Relaxed structures: Fm-3m ZrO2(110) on C2/c Nb2O5(100)

3 cells of ZrO2(110) on 2 of Nb2O5(100), with [001] along [010]; the film is strained by +2.9% and −4.2% in the plane and −0.5% along its normal. The learned potential PET-MAD placed the film on the substrate, for up to three pairs of terminations. DFT then relaxed up to 6 Å on each side of the interface, with the rest of the substrate held and the rest of the film rigid, and the same atoms of each slab alone.

The slab of C2/c Nb2O5(100) alone (24 Nb and 60 O atoms), relaxed in r2SCAN+rVV10:
84
Lattice="4.868 0 0 0 11.0894 0 0 0 30.72" pbc="T T F"
O 4.728 2.349 6.589
O 0.142 5.122 6.593
O 4.728 7.894 6.589
O 0.142 10.666 6.593
Nb 3.782 0.767 7.391
O 2.331 2.125 7.375
Nb 1.077 3.539 7.39
O 2.537 4.896 7.372
Nb 3.782 6.312 7.391
O 2.331 7.67 7.375
Nb 1.077 9.084 7.39
O 2.537 10.441 7.372
O 4.353 0.87 9.181
O 0.513 3.641 9.182
O 4.353 6.415 9.181
O 0.513 9.186 9.182
O 2.152 0.005 10.518
O 2.714 2.777 10.518
O 2.152 5.55 10.518
O 2.714 8.322 10.518
Nb 3.685 1.32 10.919
Nb 1.184 4.093 10.919
Nb 3.685 6.865 10.919
Nb 1.184 9.637 10.919
O 0.352 2.2 11.725
O 4.516 4.972 11.725
O 0.352 7.744 11.725
O 4.516 10.517 11.725
O 2.786 1.142 12.816
O 2.082 3.915 12.816
O 2.786 6.687 12.816
O 2.082 9.459 12.816
Nb 1.259 2.033 13.632
Nb 3.609 4.805 13.632
Nb 1.259 7.578 13.632
Nb 3.609 10.35 13.632
O 0.276 0.571 14.014
O 4.592 3.344 14.014
O 0.276 6.116 14.014
O 4.592 8.888 14.014
O 1.948 2.5 15.354
O 2.92 5.272 15.354
O 1.948 8.045 15.354
O 2.92 10.817 15.354
O 4.592 1.657 16.693
O 0.276 4.429 16.693
O 4.592 7.201 16.693
O 0.276 9.974 16.693
Nb 3.609 0.195 17.075
Nb 1.259 2.967 17.075
Nb 3.609 5.739 17.075
Nb 1.259 8.512 17.075
O 2.082 1.086 17.891
O 2.786 3.858 17.891
O 2.082 6.63 17.891
O 2.786 9.403 17.891
O 4.518 0.027 18.984
O 0.35 2.8 18.985
O 4.518 5.572 18.985
O 0.35 8.345 18.985
Nb 1.178 0.923 19.798
Nb 3.689 3.696 19.798
Nb 1.178 6.468 19.798
Nb 3.689 9.241 19.798
O 2.709 2.234 20.189
O 2.158 5.006 20.189
O 2.709 7.779 20.189
O 2.158 10.551 20.189
O 0.495 1.36 21.524
O 4.371 4.131 21.526
O 0.495 6.904 21.524
O 4.371 9.676 21.526
O 2.553 0.262 23.291
Nb 1.092 1.442 23.318
O 2.308 3.034 23.29
Nb 3.774 4.213 23.32
O 2.554 5.807 23.291
Nb 1.092 6.987 23.318
O 2.308 8.58 23.291
Nb 3.774 9.758 23.32
O 0.081 0.065 24.119
O 4.779 2.836 24.121
O 0.081 5.61 24.119
O 4.78 8.382 24.121

The strained slab of Fm-3m ZrO2(110) alone (66 O and 33 Zr atoms), relaxed in r2SCAN+rVV10:
99
Lattice="4.868 0 0 0 11.0894 0 0 0 32" pbc="T T F"
O 3.529 5.633 6.983
O 1.364 1.419 7.079
O 3.815 8.845 7.144
O 1.333 8.949 7.149
O 3.837 1.365 7.197
O 1.078 4.973 7.205
Zr 0.256 3.096 7.338
Zr 0.009 7.06 7.334
Zr 0.152 10.656 7.381
Zr 2.53 5.192 8.717
O 3.807 3.409 8.818
Zr 2.539 8.845 8.828
Zr 2.621 1.428 8.87
O 1.333 7.003 8.879
O 1.413 3.182 8.998
O 3.744 7.038 9.037
O 3.792 10.627 8.99
O 1.386 10.751 8.98
O 3.802 1.505 10.662
O 3.778 5.129 10.738
O 1.333 5.167 10.695
O 1.338 8.843 10.702
O 1.341 1.426 10.804
Zr 0.138 3.35 10.774
Zr 0.126 6.99 10.783
O 3.796 8.854 10.792
Zr 0.151 10.684 10.802
Zr 2.575 1.458 12.518
O 1.369 3.305 12.518
O 3.782 3.305 12.519
Zr 2.575 5.154 12.518
O 1.369 7.001 12.518
O 3.782 7.002 12.519
Zr 2.575 8.851 12.518
O 1.369 10.698 12.518
O 3.782 10.698 12.519
O 1.348 1.457 14.306
O 3.803 1.456 14.305
Zr 0.141 3.306 14.306
O 1.348 5.154 14.306
O 3.803 5.153 14.305
Zr 0.141 7.003 14.306
O 1.348 8.85 14.306
O 3.803 8.849 14.305
Zr 0.141 10.699 14.306
Zr 2.575 1.458 16.093
O 1.369 3.305 16.092
O 3.782 3.305 16.093
Zr 2.575 5.154 16.093
O 1.369 7.001 16.092
O 3.782 7.002 16.093
Zr 2.575 8.851 16.093
O 1.369 10.698 16.092
O 3.782 10.698 16.093
O 1.348 1.457 17.881
O 3.803 1.456 17.88
Zr 0.141 3.306 17.88
O 1.348 5.154 17.881
O 3.803 5.153 17.88
Zr 0.141 7.003 17.88
O 1.348 8.85 17.881
O 3.803 8.849 17.88
Zr 0.141 10.699 17.88
Zr 2.575 1.458 19.667
O 1.369 3.305 19.667
O 3.782 3.305 19.668
Zr 2.575 5.154 19.667
O 1.369 7.001 19.667
O 3.782 7.002 19.668
Zr 2.575 8.851 19.667
O 1.369 10.698 19.667
O 3.782 10.698 19.668
O 3.815 1.456 21.445
Zr 0.142 3.312 21.381
O 3.815 5.153 21.445
Zr 0.142 7.008 21.381
O 3.815 8.849 21.445
Zr 0.142 10.705 21.381
O 1.362 1.455 21.45
O 1.362 5.152 21.45
O 1.362 8.848 21.45
O 1.363 3.303 23.229
O 3.767 3.305 23.231
O 1.363 7 23.229
O 3.767 7.001 23.231
O 1.363 10.696 23.229
O 3.767 10.698 23.231
Zr 2.572 1.455 23.381
Zr 2.572 5.152 23.381
Zr 2.572 8.848 23.381
Zr 0.137 3.305 24.813
Zr 0.137 7.001 24.813
Zr 0.137 10.698 24.813
O 1.329 1.455 25.046
O 3.837 1.456 25.048
O 1.329 5.151 25.046
O 3.837 5.153 25.048
O 1.329 8.848 25.046
O 3.837 8.849 25.048
